Relaxed structures from a DFT study of these cases:
- an O vacancy with added NH near the interface of amorphous HfO2 on amorphous In3GaZn2O8
- an O vacancy near the interface of amorphous HfO2 on amorphous In3GaZn2O8

They can include metastable forms and reference structures, such as a clean host or a free molecule. Learned potentials proposed many of the starting structures, and made any amorphous part.

A periodic cell (Ga10HHf40In30NO159Zn20, charge +1, net moment 1 μB), relaxed in r2SCAN:
261
Lattice="11 0 0 0 11 0 0 0 26.6804" pbc="T T T"
O 4.341 5.742 0.332
In 1.719 9.254 0.273
O 5.072 0.002 0.51
Ga 0.831 4.087 0.743
O 3.471 8.262 0.728
O 10.5 5.395 0.909
In 9.621 1.836 0.955
Zn 5.071 1.871 1.079
O 0.395 7.789 1.131
O 6.999 5.295 1.428
Zn 6.899 7.385 1.423
O 7.41 9.661 1.483
O 8.845 7.343 1.586
In 9.61 9.388 1.798
O 0.575 2.616 1.91
O 0.697 10.215 1.91
In 1.873 0.958 1.994
O 1.935 5.053 1.984
In 4.862 9.507 1.965
In 3.654 6.505 2.117
Zn 7.218 0.415 2.298
In 8.877 5.263 2.34
O 3.568 2.161 2.408
Ga 0.728 6.458 2.408
O 9.23 0.406 2.478
O 6.417 2.269 2.515
Zn 5.919 4.115 2.459
O 9.136 3.198 2.763
O 5.384 7.607 2.761
O 3.128 10.413 2.935
Zn 3.022 3.797 3.289
O 2.111 7.338 3.301
O 4.595 5.019 3.473
O 5.783 10.706 3.55
O 10.505 5.913 3.668
In 1.54 9.249 3.712
Zn 4.25 0.868 3.817
O 10.265 9.087 3.893
Zn 7.746 2.44 3.968
In 10.988 3.396 3.977
O 0.689 1.281 4.249
O 7.886 5.623 4.239
In 9.947 0.128 4.509
In 5.772 6.58 4.661
In 9.239 7.375 4.673
O 1.856 3.928 4.793
O 8.008 0.693 4.942
O 7.284 8.095 4.884
In 6.643 9.945 5.329
O 3.498 1.357 5.471
O 9.787 3.658 5.641
O 7.049 3.101 5.678
O 3.844 6.914 5.68
O 1.86 9.295 5.77
Ga 8.085 4.656 5.856
In 1.54 1.192 6.211
In 2.615 5.264 6.2
O 4.75 9.715 6.344
O 6.314 5.511 6.366
O 10.671 0.051 6.512
Ga 3.366 8.467 6.533
O 9.9 7.946 6.555
Ga 4.257 0.426 6.878
Zn 5.495 3.599 6.863
In 7.635 1.438 6.952
Zn 0.321 9.181 6.968
O 7.472 10.364 7.211
O 5.569 1.577 7.405
O 3.817 4.231 7.499
O 8.817 5.323 7.452
O 1.018 5.542 7.451
In 10.58 3.991 7.654
O 2.739 0.328 7.893
O 0.852 2.271 7.912
Ga 9.152 7.062 7.941
O 9.079 2.331 8.091
Zn 6.377 6.074 8.167
O 2.876 8.094 8.287
In 10.323 0.586 8.55
O 6.337 4.09 8.807
O 7.547 7.566 8.762
Zn 1.476 6.724 8.947
O 0.514 9.766 8.858
In 7.041 9.69 9.1
Zn 2.15 1.949 9.321
O 10.437 7.03 9.277
Zn 5.42 1.314 9.399
In 4.314 4.473 9.545
In 2.656 9.822 9.501
O 4.982 10.381 9.618
O 7.283 1.191 9.712
In 8.023 3.366 9.748
O 9.071 10.035 9.732
O 10.06 4.253 9.788
O 5.282 6.445 9.809
O 3.997 2.45 9.875
O 2.649 5.654 10.23
Ga 10.528 8.801 10.242
O 10.446 1.2 10.511
O 2.324 0.465 10.73
O 1.365 8.021 10.715
Ga 9.822 5.913 10.773
In 7.011 7.071 10.999
In 3.748 7.241 11.026
In 8.536 0.564 11.246
O 1.661 2.962 11.184
O 8.032 5.277 11.174
O 6.69 9.12 11.202
O 9.187 7.666 11.313
In 10.617 3.042 11.563
O 3.566 9.173 11.627
Ga 5.174 10.143 11.579
O 8.518 2.696 11.749
Zn 0.758 0.373 11.804
In 3.557 1.925 11.901
O 4.035 4.084 12.091
In 2.034 4.795 12.108
O 10.815 9.69 12.086
O 10.879 5.236 12.187
O 5.453 0.923 12.265
O 5.35 6.786 12.519
In 1.325 8.323 12.794
Zn 8.093 4.234 12.914
O 10.823 1.511 13.144
H 6.074 3.089 13.134
In 9.123 8.773 13.078
O 8.165 10.738 13.096
Ga 5.018 5.11 13.243
O 2.499 6.561 13.275
O 2.645 0.973 13.559
N 6.377 3.891 13.686
O 5.24 9.865 13.683
O 10.682 7.479 13.89
O 1.239 3.876 13.97
O 7.701 7.673 14.034
Zn 5.845 8.035 13.98
Hf 6.351 0.443 14.261
Zn 3.407 10.322 14.335
O 9.3 4.447 14.425
Hf 0.017 5.562 14.399
Zn 9.708 0.634 14.527
Hf 1.241 1.953 14.638
O 2.198 8.79 14.682
O 4.371 5.35 15.004
O 5.154 1.923 15.123
Hf 3.112 6.995 15.346
O 0.432 0.026 15.409
O 8.061 0.476 15.429
O 10.316 2.451 15.574
Zn 8.327 6.811 15.573
O 4.863 8.01 15.665
Hf 5.779 3.896 15.783
O 1.494 5.883 15.875
O 2.395 2.35 16.239
O 9.976 5.977 16.245
O 5.837 10.777 16.195
O 7.065 5.393 16.322
O 3.085 10.723 16.272
O 7.415 2.807 16.45
Hf 9.14 3.941 16.504
Hf 1.339 9.75 16.68
Hf 4.307 1.197 16.879
O 7.609 7.954 17.046
Hf 5.775 8.957 17.206
Hf 7.766 0.935 17.345
O 4.583 3.405 17.326
O 2.455 7.862 17.276
O 10.766 8.317 17.375
O 0.104 4.104 17.559
Hf 0.639 6.454 17.676
O 9.452 10.707 17.691
Hf 2.007 3.339 17.907
O 9.28 2.132 18.167
O 5.915 1.281 18.336
O 8.607 4.702 18.274
Hf 7.05 6.064 18.32
O 5.276 7.4 18.416
Hf 9.013 8.829 18.361
O 4.46 9.927 18.518
O 7.197 10.029 18.531
O 1.28 10.687 18.469
O 3.339 1.894 18.69
O 2.16 5.204 18.718
O 0.886 2.16 19.123
Hf 10.486 0.583 19.23
O 5.945 4.831 19.266
Hf 5.216 3.016 19.446
Hf 10.066 3.7 19.447
Hf 3.581 8.168 19.389
O 10.67 5.883 19.5
O 8.308 7.199 19.492
O 1.472 7.734 19.735
O 9.999 9.49 20.006
Hf 2.49 0.693 20.113
Hf 5.881 10.711 20.051
O 6.821 2.48 20.49
O 4.505 1.054 20.739
O 9.807 1.955 20.678
Hf 1.516 5.793 20.654
O 3.608 6.591 20.66
O 2.699 9.722 20.741
O 8.73 4.505 20.754
O 5.06 9.044 20.904
O 0.617 0.197 21.007
O 0.484 3.999 21.041
O 4.275 3.709 21.136
Hf 9.276 6.361 21.151
Hf 0.687 9.084 21.208
O 7.317 10.676 21.391
O 2.278 1.938 21.732
O 0.089 6.99 21.878
Hf 7.481 3.498 22.002
Hf 0.287 2.148 22.097
O 8.018 7.631 22.095
Hf 4.386 5.508 22.229
O 6.403 5.22 22.371
O 2.247 5.647 22.544
Hf 3.893 9.14 22.606
Hf 4.14 2.162 22.66
Hf 8.198 9.543 22.673
O 1.953 8.568 22.827
O 10.216 9.408 22.802
O 4.183 0.04 23.117
O 8.846 5.385 23.091
O 6.185 2.366 23.247
O 8.911 2.615 23.261
O 4.797 7.377 23.275
O 4.029 4.062 23.626
O 0.591 0.682 23.727
O 0.44 3.26 23.814
Hf 7.249 6.603 23.811
Hf 1.344 6.873 23.844
O 7.264 8.664 24.268
O 8.615 10.932 24.253
Hf 9.727 4.209 24.539
O 3.211 1.845 24.563
Hf 7.523 1.708 24.677
Hf 10.502 10.253 24.704
O 6.128 0.199 24.919
O 10.92 5.913 24.909
O 3.741 9.203 24.859
O 5.747 5.793 24.997
O 2.797 6.309 25.059
O 0.579 8.507 25.247
Hf 4.122 0.125 25.266
Hf 1.173 1.897 25.275
O 8.039 3.521 25.471
O 8.388 6.285 25.502
Hf 3.862 4.313 25.603
Hf 4.481 7.385 25.604
Hf 7.271 9.904 26.089
O 10.844 0.569 26.208
O 10.593 3.126 26.195
O 9.28 9.158 26.222
O 5.297 3.144 26.349
O 2.166 3.514 26.283
Zn 6.761 4.691 26.303
Hf 10.019 7.117 26.361
O 2.383 0.314 26.511
O 7.927 0.974 26.636
O 6.041 8.29 26.561

A periodic cell (Ga10HHf40In30NO159Zn20, charge +2), relaxed in r2SCAN:
261
Lattice="11 0 0 0 11 0 0 0 26.6804" pbc="T T T"
O 4.349 5.736 0.339
In 1.719 9.252 0.275
O 5.066 0.01 0.526
O 3.468 8.257 0.734
Ga 0.839 4.084 0.752
O 10.506 5.395 0.917
In 9.63 1.835 0.95
Zn 5.029 1.884 1.067
O 0.39 7.79 1.147
O 6.994 5.308 1.432
Zn 6.903 7.396 1.438
O 7.412 9.631 1.486
O 8.846 7.337 1.608
In 9.62 9.383 1.788
O 0.57 2.62 1.924
O 0.695 10.218 1.916
In 1.866 0.961 1.996
O 1.936 5.054 1.993
In 4.845 9.503 1.964
In 3.647 6.504 2.114
Zn 7.194 0.428 2.19
In 8.874 5.256 2.334
O 3.555 2.17 2.414
Zn 5.896 4.123 2.436
Ga 0.722 6.45 2.42
O 9.209 0.399 2.463
O 6.4 2.273 2.487
O 9.13 3.195 2.767
O 5.378 7.61 2.77
O 3.124 10.415 2.94
Zn 3.005 3.802 3.301
O 2.105 7.332 3.314
O 4.586 5.017 3.478
O 5.792 10.717 3.525
O 10.502 5.886 3.68
In 1.537 9.247 3.707
Zn 4.254 0.873 3.801
Zn 7.721 2.421 3.924
O 10.257 9.08 3.889
In 10.966 3.398 3.991
O 0.676 1.28 4.244
O 7.886 5.628 4.24
In 9.942 0.123 4.483
In 5.752 6.579 4.661
In 9.225 7.374 4.657
O 1.834 3.92 4.807
O 7.999 0.682 4.917
O 7.267 8.086 4.924
In 6.633 9.947 5.315
O 3.477 1.356 5.454
O 7.02 3.11 5.63
O 9.757 3.591 5.678
O 3.825 6.907 5.693
Ga 8.079 4.648 5.839
O 1.846 9.32 5.768
In 1.519 1.189 6.199
In 2.583 5.266 6.204
O 4.737 9.71 6.329
O 6.295 5.499 6.362
O 10.639 0.057 6.502
O 9.896 7.933 6.543
Ga 3.343 8.469 6.524
Ga 4.238 0.419 6.843
Zn 5.482 3.617 6.831
In 7.649 1.463 6.865
Zn 0.296 9.186 6.95
O 7.422 10.405 7.233
O 5.57 1.583 7.351
O 8.803 5.307 7.44
O 3.796 4.208 7.482
O 0.999 5.521 7.479
In 10.545 3.975 7.685
O 2.739 0.338 7.898
O 0.81 2.255 7.909
Ga 9.156 7.04 7.924
O 8.962 2.265 8.195
Zn 6.37 6.061 8.17
O 2.838 8.105 8.273
In 10.306 0.588 8.543
O 7.548 7.538 8.748
O 6.317 4.096 8.789
O 0.458 9.762 8.852
Zn 1.46 6.726 8.96
In 7.017 9.605 9.083
Zn 5.378 1.306 9.268
Zn 2.15 1.948 9.295
O 10.413 7.029 9.282
In 4.302 4.478 9.523
In 2.601 9.807 9.504
O 5.026 10.4 9.615
O 9.001 10.096 9.731
In 7.975 3.399 9.825
O 10.026 4.248 9.797
O 5.271 6.446 9.824
O 3.993 2.455 9.884
O 7.053 1.437 10.204
O 2.648 5.653 10.226
Ga 10.489 8.8 10.243
O 10.482 1.226 10.5
O 2.313 0.475 10.72
O 1.337 8.038 10.705
Ga 9.796 5.912 10.779
In 6.989 7.035 11.031
O 1.682 3.017 11.148
In 3.738 7.218 11.08
O 8.001 5.242 11.198
O 6.674 9.08 11.191
In 8.644 0.571 11.293
O 9.146 7.664 11.315
H 6.125 1.357 11.472
In 10.666 3.058 11.595
O 3.542 9.184 11.562
Ga 5.167 10.087 11.561
Zn 0.778 0.369 11.835
O 8.62 2.72 11.848
In 3.479 1.976 11.904
O 10.765 9.703 12.042
O 4.061 4.087 12.148
In 2.038 4.833 12.121
O 5.487 0.984 12.183
O 10.882 5.27 12.169
O 5.355 6.817 12.547
In 1.318 8.351 12.785
Zn 8.024 4.134 12.945
O 10.847 1.474 13.144
In 9.105 8.8 13.09
O 8.088 10.747 13.089
O 2.584 6.615 13.188
Ga 4.966 5.17 13.314
O 2.647 1.03 13.563
O 5.211 9.959 13.606
N 6.407 4.085 13.811
O 1.208 3.925 13.938
O 10.685 7.518 13.867
Zn 5.843 8.122 13.97
O 7.69 7.738 14.075
Hf 6.412 0.454 14.327
Zn 3.37 10.385 14.343
O 9.181 4.6 14.403
Hf 10.97 5.603 14.375
Zn 9.778 0.712 14.682
Hf 1.174 2.03 14.699
O 2.224 8.801 14.651
O 5.215 1.964 15.108
O 4.302 5.347 15.059
Hf 3.12 7.04 15.368
O 0.482 10.967 15.395
O 8.098 0.444 15.474
O 10.403 2.449 15.635
Zn 8.297 6.767 15.568
O 4.884 8.047 15.652
O 1.471 5.938 15.816
Hf 5.774 3.924 15.872
O 2.444 2.359 16.236
O 9.986 5.963 16.237
O 5.826 10.767 16.166
O 3.103 10.716 16.292
O 7.452 2.825 16.442
Hf 9.236 3.883 16.445
O 6.976 5.458 16.354
Hf 1.341 9.752 16.701
Hf 4.303 1.199 16.873
O 7.643 7.954 17.064
Hf 5.81 8.945 17.218
O 2.486 7.852 17.273
Hf 7.802 0.957 17.395
O 4.549 3.426 17.378
O 10.789 8.299 17.382
O 0.149 4.128 17.578
Hf 0.649 6.424 17.661
O 9.493 10.713 17.703
Hf 2.043 3.331 17.921
O 8.643 4.693 18.22
O 5.926 1.289 18.318
O 9.259 2.121 18.255
Hf 7.092 6.057 18.348
O 5.302 7.393 18.418
Hf 9.046 8.833 18.361
O 4.493 9.916 18.525
O 7.223 10.052 18.523
O 1.293 10.685 18.491
O 3.354 1.852 18.683
O 2.184 5.207 18.714
O 0.901 2.165 19.137
Hf 10.501 0.588 19.262
O 5.989 4.806 19.281
Hf 10.08 3.706 19.448
Hf 3.606 8.162 19.396
Hf 5.231 3.001 19.469
O 10.683 5.89 19.504
O 8.34 7.209 19.508
O 1.499 7.736 19.748
O 10.018 9.494 20.019
Hf 2.506 0.678 20.124
Hf 5.899 10.706 20.057
O 6.836 2.452 20.504
O 4.526 1.051 20.744
O 9.832 1.968 20.72
O 8.719 4.514 20.73
Hf 1.537 5.796 20.651
O 3.636 6.583 20.66
O 2.724 9.716 20.752
O 5.083 9.041 20.913
O 0.64 0.196 21.028
O 0.496 4.014 21.049
O 4.287 3.704 21.142
Hf 9.299 6.358 21.158
Hf 0.705 9.081 21.214
O 7.34 10.666 21.391
O 2.303 1.941 21.735
O 0.109 6.991 21.887
Hf 7.509 3.487 22.004
Hf 0.321 2.158 22.106
O 8.037 7.621 22.106
Hf 4.402 5.504 22.235
O 6.418 5.204 22.38
O 2.266 5.649 22.544
Hf 3.909 9.138 22.612
Hf 4.156 2.158 22.67
Hf 8.212 9.536 22.678
O 1.967 8.57 22.839
O 10.225 9.407 22.812
O 4.194 0.038 23.125
O 8.86 5.364 23.089
O 6.2 2.365 23.26
O 8.906 2.612 23.295
O 4.81 7.37 23.282
O 4.038 4.057 23.63
O 0.604 0.68 23.739
O 0.448 3.262 23.829
Hf 7.261 6.587 23.808
Hf 1.355 6.869 23.84
O 7.27 8.65 24.273
O 8.614 10.921 24.276
O 3.221 1.843 24.573
Hf 9.73 4.204 24.556
Hf 7.52 1.71 24.695
Hf 10.512 10.252 24.705
O 6.133 0.189 24.931
O 10.933 5.91 24.913
O 3.751 9.197 24.867
O 5.758 5.789 25.001
O 2.808 6.3 25.063
Hf 4.126 0.119 25.271
Hf 1.182 1.895 25.284
O 0.585 8.501 25.255
O 8.059 3.5 25.521
O 8.404 6.264 25.503
Hf 3.864 4.31 25.603
Hf 4.488 7.376 25.601
Hf 7.281 9.88 26.069
O 10.844 0.569 26.218
O 10.609 3.125 26.207
O 9.288 9.145 26.228
O 5.309 3.144 26.343
O 2.179 3.505 26.302
Zn 6.769 4.692 26.305
Hf 10.034 7.109 26.358
O 2.384 0.309 26.519
O 6.043 8.287 26.57
O 7.913 0.949 26.675

A periodic cell (Ga10HHf40In30NO159Zn20, charge +2), relaxed in r2SCAN:
261
Lattice="11 0 0 0 11 0 0 0 26.6804" pbc="T T T"
O 4.309 5.757 0.335
In 1.715 9.28 0.29
O 5.077 0.009 0.528
O 3.457 8.272 0.744
Ga 0.82 4.104 0.765
O 10.491 5.41 0.908
In 9.614 1.845 0.977
Zn 5.054 1.887 1.077
O 0.395 7.797 1.144
O 6.968 5.315 1.439
Zn 6.895 7.414 1.446
O 7.421 9.653 1.492
O 8.844 7.346 1.606
In 9.61 9.396 1.82
O 0.554 2.635 1.923
O 0.696 10.217 1.935
In 1.848 0.97 2.044
O 1.915 5.044 2.035
In 4.841 9.508 1.978
In 3.644 6.5 2.131
Zn 7.214 0.421 2.27
In 8.856 5.261 2.322
O 3.545 2.179 2.391
Ga 0.719 6.469 2.422
O 9.226 0.409 2.499
Zn 5.913 4.11 2.468
O 6.371 2.256 2.554
O 9.098 3.197 2.751
O 5.368 7.608 2.777
O 3.128 10.427 2.963
Zn 3.005 3.787 3.326
O 2.107 7.335 3.316
O 4.576 5.006 3.481
O 5.799 10.695 3.538
O 10.502 5.876 3.671
In 1.552 9.25 3.735
Zn 4.306 0.908 3.77
O 10.273 9.076 3.913
Zn 7.741 2.399 3.979
In 10.959 3.428 3.951
O 0.693 1.288 4.214
O 7.875 5.596 4.23
In 9.962 0.127 4.525
In 5.777 6.548 4.653
In 9.239 7.352 4.668
O 1.843 3.821 4.868
O 7.283 8.059 4.886
O 8.021 0.666 4.967
In 6.659 9.92 5.302
O 3.55 1.425 5.416
O 9.757 3.615 5.619
O 7.032 3.045 5.691
O 3.862 6.855 5.709
Ga 8.049 4.614 5.837
O 1.873 9.18 5.792
In 1.571 1.398 6.145
In 2.633 5.214 6.226
O 4.74 9.717 6.29
O 6.287 5.454 6.351
O 10.754 0.068 6.498
Ga 3.41 8.43 6.508
O 9.878 7.936 6.555
Ga 4.262 0.438 6.799
Zn 5.467 3.532 6.84
Zn 0.31 9.167 6.929
In 7.613 1.383 6.989
O 7.476 10.3 7.194
O 5.559 1.532 7.444
O 8.784 5.299 7.427
O 0.955 5.527 7.364
O 3.812 4.166 7.526
In 10.527 3.965 7.623
O 2.721 0.43 7.787
O 0.857 2.316 7.916
Ga 9.089 7.049 7.912
O 9.091 2.286 8.085
Zn 6.408 5.992 8.157
O 2.987 8.106 8.321
In 10.367 0.549 8.519
O 6.367 4.025 8.784
O 7.501 7.519 8.752
O 0.557 9.699 8.841
Zn 1.246 6.489 8.974
In 7.039 9.637 9.08
Zn 2.142 2.028 9.34
O 10.317 6.98 9.288
In 2.655 9.994 9.319
Zn 5.401 1.191 9.459
O 7.289 1.061 9.629
In 4.393 4.37 9.582
O 4.882 10.254 9.552
In 8.047 3.324 9.719
O 9.111 9.944 9.7
O 10.068 4.234 9.78
O 5.317 6.342 9.838
O 4.009 2.384 9.908
O 2.649 5.508 10.084
Ga 10.549 8.725 10.227
In 3.599 7.383 10.266
O 10.479 1.136 10.483
O 1.326 7.741 10.639
O 2.331 0.435 10.742
Ga 9.762 5.854 10.825
In 7.007 7.024 11.055
O 6.639 9.071 11.128
In 8.554 0.488 11.171
O 1.683 2.925 11.169
O 7.989 5.175 11.218
O 9.157 7.597 11.393
In 10.628 2.971 11.548
O 3.531 8.947 11.608
Ga 5.089 10.009 11.555
O 8.532 2.624 11.678
Zn 0.773 0.322 11.828
In 3.555 1.883 11.944
O 5.396 0.798 12.032
In 2.032 4.783 11.993
O 10.971 9.567 12.012
O 4.139 4.082 12.12
O 10.888 5.146 12.175
H 6.194 2.621 12.588
In 1.602 8.238 12.667
O 5.796 6.667 12.772
Zn 8.032 4.08 12.93
O 8.211 10.716 13.024
O 10.882 1.472 13.141
In 9.344 8.769 13.125
Ga 4.512 5.494 13.213
O 2.796 6.421 13.235
N 6.654 2.65 13.499
O 2.704 1.002 13.644
O 5.286 9.907 13.643
O 10.931 7.398 13.789
O 1.313 3.895 13.945
Zn 6.016 8.124 14.016
Hf 6.535 0.487 14.091
O 7.896 8.051 14.306
O 5.487 2.399 14.407
O 9.125 4.653 14.385
Hf 0.024 5.513 14.371
Zn 3.471 10.337 14.363
O 2.324 8.711 14.605
Zn 9.767 0.74 14.66
Hf 1.216 2.006 14.695
O 4.429 5.315 15.055
O 8.096 0.368 15.436
O 0.457 10.954 15.39
Hf 3.145 7.068 15.47
O 10.423 2.499 15.608
Zn 8.353 6.768 15.561
O 4.933 8.054 15.666
Hf 5.782 3.924 15.818
O 1.528 5.876 15.861
O 5.758 0.105 16.147
O 10.025 5.955 16.226
O 2.417 2.238 16.348
O 7.451 2.798 16.341
O 7.009 5.461 16.283
O 3.074 10.605 16.281
Hf 9.205 3.888 16.416
Hf 1.271 9.774 16.734
O 7.583 7.953 17.094
Hf 4.179 0.995 17.184
O 4.725 3.147 17.199
Hf 5.798 9.042 17.19
Hf 7.744 0.961 17.332
O 2.452 7.875 17.297
O 10.747 8.305 17.384
O 0.061 4.134 17.608
Hf 0.608 6.425 17.647
O 9.454 10.733 17.704
Hf 1.897 3.324 17.938
O 8.577 4.712 18.196
O 9.193 2.137 18.25
Hf 7.091 6.093 18.277
O 5.247 7.596 18.417
Hf 9.003 8.856 18.363
O 5.963 1.308 18.481
O 7.176 10.073 18.502
O 4.416 10.165 18.471
O 1.262 10.747 18.493
O 2.142 5.188 18.719
O 3.321 2.023 18.834
O 5.797 4.897 19.039
O 0.828 2.181 19.18
Hf 10.426 0.617 19.284
Hf 3.56 8.256 19.439
Hf 5.23 3.078 19.482
Hf 9.975 3.731 19.463
O 10.647 5.927 19.495
O 8.3 7.236 19.508
O 1.47 7.786 19.771
O 9.977 9.527 20.023
Hf 5.897 10.799 20.094
Hf 2.448 0.764 20.216
O 6.795 2.623 20.564
Hf 1.491 5.829 20.643
O 3.609 6.649 20.637
O 9.753 2.005 20.731
O 8.63 4.589 20.706
O 4.494 1.09 20.812
O 2.672 9.787 20.774
O 5.02 9.122 20.877
O 0.578 0.246 21.056
O 0.405 4.059 21.064
O 4.268 3.774 21.15
Hf 9.264 6.404 21.156
Hf 0.663 9.12 21.235
O 7.341 10.732 21.408
O 2.247 2.01 21.798
O 0.075 7.033 21.888
Hf 0.23 2.213 22.148
Hf 7.505 3.585 22.091
O 8.022 7.666 22.12
Hf 4.36 5.566 22.239
O 6.377 5.28 22.386
O 2.232 5.695 22.525
Hf 3.876 9.191 22.636
Hf 4.142 2.221 22.693
Hf 8.197 9.579 22.701
O 1.943 8.614 22.848
O 10.206 9.437 22.829
O 8.812 5.364 23.085
O 4.16 0.087 23.152
O 6.191 2.424 23.289
O 8.942 2.639 23.309
O 4.786 7.431 23.272
O 4.016 4.116 23.634
O 0.569 0.727 23.758
Hf 7.237 6.637 23.83
Hf 1.332 6.909 23.848
O 0.447 3.317 23.855
O 7.252 8.694 24.285
O 8.608 10.957 24.284
O 3.222 1.904 24.604
Hf 9.723 4.246 24.588
Hf 7.519 1.733 24.714
Hf 10.496 10.282 24.735
O 6.122 0.229 24.936
O 10.911 5.953 24.911
O 3.733 9.235 24.878
O 5.737 5.835 25.01
O 2.789 6.334 25.047
Hf 4.114 0.16 25.292
Hf 1.167 1.924 25.305
O 0.576 8.535 25.265
O 8.025 3.549 25.501
O 8.395 6.296 25.499
Hf 3.843 4.326 25.612
Hf 4.462 7.41 25.622
Hf 7.257 9.918 26.106
O 10.841 0.584 26.244
O 10.579 3.135 26.214
O 9.272 9.174 26.236
O 2.148 3.549 26.305
Zn 6.734 4.716 26.313
O 5.289 3.169 26.362
Hf 10.017 7.147 26.373
O 2.377 0.341 26.529
O 6.028 8.306 26.577
O 7.907 0.991 26.674
